Relaxed structures from a DFT study of Mo on Ge's site in GeO2 (P42/mnm)

They can include metastable forms and reference structures, such as a clean host or a free molecule. Learned potentials proposed many of the starting structures, and made any amorphous part.

A periodic cell (Ge47MoO96, charge +2), relaxed in r2SCAN:
144
Lattice="0 8.8232 8.6103 8.8232 0 -8.6103 0 8.8232 -8.6103" pbc="T T T"
O 7.472 7.493 -14.353
O 7.974 5.277 -12.921
Ge 6.622 6.614 -12.916
O 7.961 9.7 -12.923
Ge 6.651 11.063 -12.823
O 7.466 7.482 -11.484
Ge 4.412 8.825 -11.473
Ge 8.818 8.83 -11.463
O 5.767 10.18 -11.459
O 7.487 11.899 -11.438
O 7.963 5.26 -10.048
Ge 6.616 6.617 -10.047
O 5.265 7.964 -10.044
O 3.552 9.677 -10.044
O 7.968 9.682 -10.034
Ge 6.615 11.027 -10.009
O 5.27 12.38 -10.034
O 7.974 14.1 -10.038
O 7.483 3.071 -8.591
O 5.761 5.742 -8.605
O 3.06 7.472 -8.612
O 7.468 7.465 -8.611
Ge 4.41 8.822 -8.608
Ge 8.822 8.819 -8.605
O 5.759 10.172 -8.598
O 7.476 11.888 -8.599
O 7.954 0.826 -7.175
Mo 6.534 2.123 -7.175
O 5.237 3.543 -7.175
O 3.554 5.271 -7.175
O 7.97 5.267 -7.175
Ge 2.206 6.619 -7.175
Ge 6.614 6.622 -7.175
O 0.859 7.966 -7.175
O 5.261 7.96 -7.175
O 3.548 9.673 -7.175
O 7.973 9.675 -7.175
Ge 2.21 11.027 -7.175
Ge 6.619 11.031 -7.175
O 5.263 12.385 -7.175
O 7.977 14.099 -7.175
Ge 6.628 15.43 -7.175
O 7.482 3.071 -5.758
O 5.759 10.172 -5.751
O 7.476 11.888 -5.75
O 5.767 1.357 -5.684
O 3.081 3.061 -5.743
Ge 4.378 4.45 -5.714
O 5.761 5.742 -5.744
O 1.356 5.768 -5.737
O 3.06 7.472 -5.737
O 7.468 7.465 -5.738
Ge 0.038 8.79 -5.714
Ge 4.41 8.822 -5.742
Ge 8.822 8.819 -5.744
O 1.33 10.173 -5.744
O 3.053 11.88 -5.738
Ge 4.406 13.234 -5.744
O 5.758 14.599 -5.744
Ge 2.202 2.211 -4.306
O 5.288 3.55 -4.312
O 0.865 3.563 -4.311
O 3.558 5.267 -4.285
O 7.963 5.26 -4.302
Ge 2.211 6.623 -4.305
Ge 6.616 6.617 -4.302
O 0.855 7.97 -4.285
O 5.265 7.965 -4.305
O 3.552 9.677 -4.305
O 7.968 9.682 -4.315
Ge 2.205 11.028 -4.302
Ge 6.615 11.027 -4.341
O 0.847 12.375 -4.302
O 5.27 12.38 -4.315
O 3.551 14.09 -4.308
Ge 2.195 15.43 -4.285
O 5.263 16.795 -4.315
O 3.07 3.055 -2.873
Ge 0.013 4.425 -2.878
Ge 4.418 4.407 -2.852
O 1.351 5.763 -2.877
O 5.762 5.76 -2.866
O 3.061 7.474 -2.867
O 7.466 7.482 -2.866
Ge 4.412 8.825 -2.876
Ge 8.818 8.83 -2.887
O 1.348 10.175 -2.866
O 5.767 10.18 -2.891
O 3.07 11.879 -2.866
O 7.487 11.899 -2.911
Ge 0.013 13.248 -2.861
Ge 4.418 13.23 -2.887
O 1.351 14.586 -2.862
O 5.762 14.583 -2.873
O 3.061 16.297 -2.872
Ge 2.195 6.607 -1.453
Ge 6.651 11.063 -1.526
O 3.558 14.09 -1.454
O 0.855 16.793 -1.454
Ge 2.205 2.205 -1.437
O 0.847 3.552 -1.437
O 3.551 5.267 -1.431
Ge 6.622 6.614 -1.433
O 0.854 7.964 -1.431
O 5.263 7.972 -1.424
O 3.56 9.675 -1.424
O 7.961 9.7 -1.427
Ge 2.202 11.034 -1.433
O 0.865 12.386 -1.428
O 5.288 12.373 -1.427
Ge 2.211 15.446 -1.434
O 5.768 10.18 -0.055
O 1.33 1.35 0.005
O 3.053 3.057 -0.001
Ge 0.028 4.44 -0.003
Ge 4.406 4.41 0.005
O 1.346 5.758 -0.01
O 5.758 5.776 0.005
O 3.031 7.443 0.006
O 7.472 7.493 0.004
Ge 4.32 8.732 -0.009
O 1.363 10.17 0.005
O 3.081 11.884 0.004
Ge 0.004 13.24 0.002
Ge 4.378 13.273 -0.025
O 1.356 14.591 -0.002
Ge 0.038 17.613 -0.025
O 0.855 3.559 1.436
O 3.543 5.267 1.436
Ge 2.172 6.584 1.436
O 0.855 7.955 1.436
O 5.272 7.995 1.436
O 3.583 9.684 1.436
Ge 2.195 11.04 1.436
O 0.864 12.389 1.436
Ge 0.028 4.44 2.874
O 1.346 5.758 2.881
O 3.031 7.443 2.865
Ge 4.32 8.732 2.881
O 1.363 10.17 2.867
Ge 0.004 13.24 2.869
O 0.854 7.964 4.302
O 3.56 9.675 4.295
O 1.348 10.174 5.737

A periodic cell (Ge47MoO96, charge +1, net moment 1 μB), relaxed in r2SCAN:
144
Lattice="0 8.8232 8.6103 8.8232 0 -8.6103 0 8.8232 -8.6103" pbc="T T T"
O 7.468 7.469 -14.351
Ge 8.796 8.797 -14.338
Ge 6.617 6.618 -12.907
O 7.961 9.674 -12.908
Ge 6.618 11.029 -12.913
O 7.471 7.472 -11.479
Ge 4.408 8.827 -11.493
Ge 8.817 8.818 -11.471
O 5.757 10.176 -11.481
O 7.476 11.883 -11.478
O 7.961 5.273 -10.061
O 5.272 7.963 -10.061
O 5.273 12.385 -10.052
Ge 6.617 6.618 -10.047
O 3.557 9.677 -10.05
O 7.96 9.676 -10.039
Ge 6.616 11.03 -10.046
O 7.965 14.092 -10.04
O 7.487 3.063 -8.608
Ge 4.414 4.416 -8.607
Ge 8.791 4.444 -8.635
O 5.763 5.765 -8.611
O 3.062 7.488 -8.608
O 7.47 7.471 -8.611
Ge 4.442 8.792 -8.635
Ge 8.819 8.82 -8.607
O 5.746 10.173 -8.608
O 7.462 11.884 -8.607
Ge 8.821 13.237 -8.605
O 7.988 0.867 -7.174
Ge 6.616 2.209 -7.174
O 5.274 3.562 -7.174
O 3.561 5.275 -7.174
O 7.962 5.273 -7.174
Ge 2.208 6.617 -7.174
Ge 6.617 6.618 -7.174
O 0.866 7.989 -7.174
O 5.272 7.963 -7.174
O 3.57 9.665 -7.174
O 7.959 9.674 -7.174
Mo 2.205 11.03 -7.174
Ge 6.617 11.027 -7.174
O 5.245 12.369 -7.174
O 7.963 14.095 -7.174
Ge 6.617 15.441 -7.174
O 3.063 3.064 -5.75
O 5.771 1.351 -5.742
O 7.487 3.063 -5.741
Ge 4.414 4.416 -5.742
Ge 8.791 4.444 -5.714
O 1.35 5.772 -5.742
O 5.763 5.765 -5.738
O 3.062 7.488 -5.741
O 7.47 7.471 -5.738
Ge 4.442 8.792 -5.714
Ge 8.819 8.82 -5.742
O 1.338 10.163 -5.665
O 5.746 10.173 -5.741
O 3.072 11.896 -5.665
O 7.462 11.884 -5.742
Ge 8.821 13.237 -5.743
Ge 4.438 13.262 -5.728
O 5.766 14.59 -5.74
O 5.273 3.56 -4.31
O 3.559 5.274 -4.31
O 7.961 5.273 -4.288
Ge 2.205 6.619 -4.303
Ge 6.617 6.618 -4.302
O 0.849 7.962 -4.297
O 5.272 7.963 -4.288
O 3.557 9.678 -4.299
O 7.96 9.676 -4.31
Ge 6.616 11.03 -4.303
O 0.853 12.381 -4.299
O 5.272 12.385 -4.297
O 3.561 14.097 -4.297
O 7.965 14.092 -4.309
Ge 2.205 15.44 -4.303
O 5.268 16.79 -4.309
Ge 2.205 11.029 -4.228
O 3.064 3.065 -2.905
Ge 0.003 4.409 -2.883
Ge 4.417 4.418 -2.878
O 1.352 5.759 -2.87
O 5.762 5.764 -2.87
O 3.058 7.477 -2.868
O 7.471 7.472 -2.87
Ge 4.408 8.827 -2.856
Ge 8.817 8.818 -2.878
O 5.757 10.176 -2.868
O 7.476 11.883 -2.87
Ge 0.002 13.232 -2.856
Ge 4.416 13.241 -2.86
O 1.352 14.582 -2.868
O 5.762 14.587 -2.869
O 3.058 16.3 -2.87
O 1.346 10.171 -2.834
O 3.064 11.888 -2.834
Ge 2.205 2.206 -1.51
O 0.853 3.558 -1.439
O 3.561 5.273 -1.441
Ge 2.205 6.617 -1.436
Ge 6.617 6.618 -1.442
O 0.851 7.962 -1.429
O 5.268 7.967 -1.43
O 3.556 9.678 -1.422
O 7.961 9.674 -1.441
Ge 2.205 11.029 -1.404
Ge 6.618 11.029 -1.436
O 0.854 12.381 -1.422
O 5.273 12.383 -1.429
O 3.559 14.097 -1.429
Ge 2.205 15.442 -1.436
O 0.849 16.785 -1.441
O 1.338 1.339 -0.074
O 3.072 3.073 -0.074
Ge 4.438 4.439 -0.011
O 1.348 5.747 0.002
O 5.766 5.767 0.002
O 3.06 7.463 0.003
O 7.468 7.469 0.002
Ge 4.413 8.822 0.005
Ge 8.796 8.797 -0.011
O 1.347 10.172 0.012
O 5.771 10.174 0.003
O 3.063 11.887 0.012
O 1.35 14.595 0.003
O 0.84 3.571 1.436
O 3.544 5.246 1.436
Ge 2.202 6.618 1.436
O 0.85 7.96 1.436
O 5.27 7.964 1.436
O 3.559 9.675 1.436
Ge 2.205 11.029 1.436
O 0.851 12.383 1.436
O 1.348 5.747 2.869
O 3.06 7.463 2.869
Ge 4.413 8.822 2.867
O 1.347 10.172 2.86
O 0.851 7.962 4.3
O 3.556 9.678 4.294
Ge 2.205 11.029 4.276
O 0.854 12.381 4.294
O 1.346 10.171 5.706

A periodic cell (Ge47MoO96, net moment 2 μB), relaxed in r2SCAN:
144
Lattice="0 8.8232 8.6103 8.8232 0 -8.6103 0 8.8232 -8.6103" pbc="T T T"
O 7.465 7.466 -14.342
O 7.971 5.273 -12.915
Ge 6.619 6.621 -12.908
O 5.272 7.972 -12.915
O 7.965 9.681 -12.882
Ge 8.819 4.412 -11.482
O 7.471 7.472 -11.469
Ge 4.41 8.82 -11.481
O 5.757 10.176 -11.474
O 7.47 11.889 -11.474
O 7.965 5.264 -10.042
Ge 6.615 6.616 -10.042
O 5.262 7.966 -10.042
O 3.552 9.679 -10.046
O 7.965 9.681 -10.035
Ge 6.613 11.033 -10.042
O 5.266 12.38 -10.047
O 7.967 14.094 -10.046
O 7.481 3.045 -8.609
Ge 4.411 4.412 -8.609
Ge 8.821 4.409 -8.609
O 5.759 5.76 -8.609
O 3.044 7.482 -8.609
O 7.47 7.471 -8.609
Ge 4.408 8.822 -8.609
O 5.757 10.176 -8.609
O 7.47 11.889 -8.609
Ge 6.606 2.217 -7.158
O 5.264 3.558 -7.175
O 3.557 5.265 -7.175
O 7.965 5.263 -7.177
Ge 2.215 6.608 -7.157
Ge 6.615 6.616 -7.177
O 5.263 7.966 -7.177
O 3.553 9.679 -7.172
O 7.965 9.681 -7.184
Ge 6.613 11.033 -7.177
Ge 2.23 11.054 -7.16
O 5.266 12.38 -7.172
O 7.967 14.093 -7.172
Ge 6.592 15.416 -7.16
O 7.935 0.888 -7.062
O 0.888 7.935 -7.061
O 5.738 1.367 -5.723
O 3.061 3.062 -5.74
O 7.455 3.084 -5.723
Ge 4.411 4.412 -5.734
Ge 8.819 4.411 -5.737
O 1.367 5.739 -5.723
O 5.76 5.761 -5.74
O 3.084 7.456 -5.723
O 7.471 7.472 -5.749
Ge 0 8.823 -5.687
Ge 4.411 8.82 -5.737
O 1.357 10.181 -5.732
O 5.757 10.176 -5.745
O 3.067 11.891 -5.73
O 7.47 11.889 -5.745
Ge 4.411 13.235 -5.739
O 5.755 14.579 -5.73
Ge 6.613 2.21 -4.295
O 5.265 3.558 -4.3
O 3.557 5.265 -4.3
O 7.971 5.273 -4.304
Ge 2.209 6.613 -4.295
Ge 6.62 6.621 -4.311
O 0.857 7.965 -4.271
O 5.272 7.972 -4.304
O 3.549 9.675 -4.305
O 7.964 9.682 -4.338
Ge 2.202 11.027 -4.298
Ge 6.612 11.034 -4.313
O 0.851 12.374 -4.305
O 5.264 12.382 -4.308
O 3.557 14.089 -4.308
O 3.067 3.068 -2.878
Ge 4.411 4.412 -2.87
O 1.352 5.758 -2.863
O 5.755 5.756 -2.878
O 3.065 7.471 -2.863
O 7.465 7.466 -2.877
Ge 4.411 8.827 -2.871
Ge 8.822 8.824 -2.922
O 1.351 10.175 -2.859
O 5.738 10.191 -2.886
O 3.061 11.886 -2.868
O 7.455 11.908 -2.886
Ge 0.003 13.236 -2.871
Ge 4.411 13.235 -2.874
O 1.366 14.563 -2.885
O 5.76 14.585 -2.868
O 3.083 16.28 -2.885
Ge -0.001 8.823 -2.847
O 7.934 9.712 -1.548
Ge 6.607 11.039 -1.451
Ge 2.215 15.431 -1.451
O 0.887 16.759 -1.546
Ge 2.229 2.231 -1.448
O 0.855 3.554 -1.436
O 3.556 5.267 -1.437
Ge 2.209 6.614 -1.431
Ge 6.592 6.594 -1.448
O 0.857 7.966 -1.425
O 5.269 7.968 -1.436
O 3.559 9.681 -1.432
Ge 2.207 11.031 -1.432
O 0.857 12.384 -1.432
O 5.264 12.382 -1.433
O 3.557 14.089 -1.433
Mo -0.001 0 0.001
O 1.392 1.393 0.001
O 3.079 3.08 0.001
Ge 4.411 4.412 0.001
O 5.743 5.744 0.001
O 1.352 5.758 0.001
O 7.43 7.431 0.001
O 3.065 7.471 0.001
Ge -0.001 8.824 0.001
Ge 4.414 8.825 0.001
O 1.352 10.176 0.001
O 5.778 10.166 0.001
O 3.063 11.887 0.001
Ge 0.001 13.238 0.001
O 1.341 14.602 0.001
O 0.855 3.553 1.438
O 3.556 5.267 1.438
Ge 2.208 6.614 1.433
O 0.857 7.966 1.427
O 5.269 7.968 1.438
O 3.559 9.681 1.434
Ge 2.207 11.031 1.434
O 0.857 12.383 1.433
Ge -0.001 8.824 2.849
O 1.351 5.758 2.865
O 3.065 7.471 2.865
Ge 4.411 8.827 2.873
O 1.351 10.175 2.861
Ge 0.003 13.235 2.873
Ge 2.209 6.614 4.297
O 0.857 7.966 4.273
O 3.55 9.675 4.307
Ge 2.202 11.026 4.3
O 0.851 12.374 4.307
O 1.357 10.181 5.733
